Ca4SbAsSe (P3m1)

Ca4SbAsSe was built from Ca4Sb2Se (P-6m2; itself a randomly generated crystal) by replacing 50% of the Sb by As in an ordered pattern.

Method
PBEsol: plane-wave DFT (VASP), gave the structure
G0W0@PBE: many-body GW (VASP), at the PBEsol geometry
SevenNet-0: machine-learned potential, relaxed for itself
GLLB-SC: DFT with a model potential (GPAW), at the PBEsol geometry

Computing times, on virtual CPUs of a shared server
Method | k-points | One run
PBEsol (VASP) | 6×6×2 | not given
GLLB-SC (GPAW) | 6×6×2 | 2.3 min on 2 CPUs
HSE06@PBE (GPAW) | 3×3×1 | 50 s on 2 CPUs
G0W0@PBE (VASP) | 3×3×1 | not given
SevenNet-0 | n/a | under 1 s on 1 CPU
One run is the wall time to compute the 7-atom cell from scratch, at fixed geometry with those k-points, plus any analysis of its bands, orbitals and charges, which differs between methods.

A machine-learned potential finds that this structure, once disturbed, distorts and gains at least 38 meV per atom. The G0W0@PBE gap is rough, as its k-mesh is coarse.

Properties
Property | Method and value
Band gap (eV) | PBEsol gives 1.11, G0W0@PBE gives 1.82, GLLB-SC gives 2.45
Formation energy (eV/atom) | PBEsol gives −1.195, SevenNet-0 gives −1.227
Volume per atom (Å³) | PBEsol gives 32.15, SevenNet-0 gives 33.25
Harmonic-mean electron mass (m_e) | PBEsol gives 0.789, GLLB-SC gives 0.734
Harmonic-mean hole mass (m_e) | GLLB-SC gives 3.44

In PBEsol the gap is indirect; the valence edge is mainly Sb p and Ca d; the conduction edge is mainly Ca d.

Stability
At 0 K, PBEsol finds almost no stiffness against one strain, though PBEsol in the program Quantum ESPRESSO finds no imaginary vibration at the zone centre.

Structure
Trigonal, P3m1 (No. 156), with a = 4.823 Å, c = 11.171 Å
Ca 1b (1/3, 2/3, 0.4699), 1c (2/3, 1/3, 0.7494), 1a (0, 0, 0.0090), 1c (2/3, 1/3, 0.2401)
Se 1c (2/3, 1/3, 0.4958)
As 1b (1/3, 2/3, 0.1856)
Sb 1b (1/3, 2/3, 0.8501)